Relaxed crystal structures

Hg4BeSe5 (I-4), relaxed in HSE06:
{"group": "I-4", "cell": {"a": 9.397, "c": 5.963}, "sites": [["Hg", "8g", 0.1016, 0.2885, 0.4986], ["Be", "2a", 0, 0, 0], ["Se", "2c", 0, 0.5, 0.25], ["Se", "8g", 0.0846, 0.8203, 0.7873]]}

HgCd3Se4 (P-43m), relaxed in HSE06:
{"group": "P-43m", "cell": {"a": 6.15}, "sites": [["Hg", "1a", 0, 0, 0], ["Cd", "3c", 0, 0.5, 0.5], ["Se", "4e", 0.2509, 0.2509, 0.2509]]}

Hg3In2Se6 (R3), relaxed in HSE06:
{"group": "R3", "cell": {"a": 7.43, "c": 20.696}, "sites": [["Hg", "9b", 0.0049, 0.304, 0], ["In", "3a", 0, 0, 0.166], ["In", "3a", 0, 0, 0.5001], ["Se", "3a", 0, 0, 0.2918], ["Se", "3a", 0, 0, 0.6262], ["Se", "3a", 0, 0, 0.9383], ["Se", "9b", 0.0004, 0.3282, 0.7946]]}

Hg3In2Se6 (C2), relaxed in HSE06:
{"group": "C2", "cell": {"a": 13.595, "b": 5.939, "c": 8.494, "beta": 109.58}, "sites": [["Hg", "2b", 0, 0, 0.5], ["Hg", "4c", 0.658, -0.0695, 0.3139], ["In", "4c", 0.3334, -0.0638, 0.1633], ["Se", "4c", -0.0081, 0.1679, 0.2153], ["Se", "4c", 0.1571, 0.7153, 0.0699], ["Se", "4c", 0.8354, 0.6862, 0.4181]]}
